Relaxed crystal structures

MgSc2HfTe6 (C2/m), relaxed in r2SCAN+rVV10:
{"group": "C2/m", "cell": {"a": 7.104, "b": 12.266, "c": 13.795, "beta": 99.79}, "sites": [["Mg", "4g", 0, 0.3322, 0], ["Hf", "4i", 0.4229, 0, 0.2663], ["Sc", "8j", 0.4197, 0.3326, 0.2592], ["Te", "4i", 0.1277, 0, 0.3783], ["Te", "8j", 0.6256, 0.1654, 0.3795], ["Te", "4i", 0.7029, 0, 0.1285], ["Te", "8j", 0.2123, 0.1646, 0.1278]]}

CaY2HfTe6 (C2/m), relaxed in r2SCAN:
{"group": "C2/m", "cell": {"a": 7.483, "b": 12.862, "c": 14.549, "beta": 100}, "sites": [["Ca", "4g", 0, 0.3285, 0], ["Hf", "4i", 0.4236, 0, 0.2676], ["Y", "8j", 0.4194, 0.3326, 0.2622], ["Te", "4i", 0.1428, 0, 0.3751], ["Te", "8j", 0.6169, 0.1578, 0.377], ["Te", "4i", 0.6934, 0, 0.1359], ["Te", "8j", 0.2146, 0.1593, 0.1341]]}

BaY2Hf4Te12 (C2/m), relaxed in r2SCAN:
{"group": "C2/m", "cell": {"a": 7.234, "b": 12.501, "c": 15.512, "beta": 99.88}, "sites": [["Ba", "2a", 0, 0, 0], ["Y", "4i", 0.4158, 0, 0.2746], ["Hf", "8j", 0.4189, 0.3342, 0.2758], ["Te", "4i", 0.1062, 0, 0.3851], ["Te", "8j", 0.6338, 0.1759, 0.384], ["Te", "4i", 0.7198, 0, 0.1598], ["Te", "8j", 0.2008, 0.1772, 0.1598]]}

Sc2Ge2Te5 (P-3m1), relaxed in r2SCAN:
{"group": "P-3m1", "cell": {"a": 4.192, "c": 17.345}, "sites": [["Te", "1a", 0, 0, 0], ["Ge", "2d", "1/3", "2/3", 0.0987], ["Te", "2d", "1/3", "2/3", 0.7996], ["Sc", "2c", 0, 0, 0.311], ["Te", "2d", "1/3", "2/3", 0.3969]]}

Ca2Lu6Hf2Te15 (P-1), relaxed in r2SCAN:
{"group": "P-1", "cell": {"a": 7.412, "b": 7.386, "c": 17.73, "alpha": 89.9, "beta": 90.06, "gamma": 120.5}, "sites": [["Te", "1a", 0, 0, 0], ["Te", "2i", 0.3516, 0.6745, -0.0033], ["Ca", "2i", 0.0035, 0.3417, 0.0975], ["Lu", "2i", 0.6703, 0.6704, 0.0936], ["Te", "2i", 0.6789, -0.0042, 0.2071], ["Te", "2i", -0.0004, 0.6827, 0.2061], ["Te", "2i", 0.3354, 0.3337, 0.2064], ["Hf", "2i", -0.0004, 0.001, 0.313], ["Lu", "2i", 0.3343, 0.6659, 0.3083], ["Lu", "2i", 0.6689, 0.3377, 0.3079], ["Te", "2i", 0.3224, 0.0008, 0.3981], ["Te", "2i", -0.0008, 0.3214, 0.3994], ["Te", "2i", 0.6797, 0.6803, 0.4005]]}

YSiTe3 (P21/c), relaxed in r2SCAN+rVV10:
{"group": "P2_1/c", "cell": {"a": 7.24, "b": 7.959, "c": 12.41, "beta": 122.5}, "sites": [["Y", "4e", 0.1974, 0.1232, 0.2469], ["Si", "4e", 0.1341, 0.5973, 0.0597], ["Te", "4e", 0.0955, 0.1727, 0.933], ["Te", "4e", 0.274, 0.6942, 0.9254], ["Te", "4e", 0.4197, 0.0337, 0.766]]}
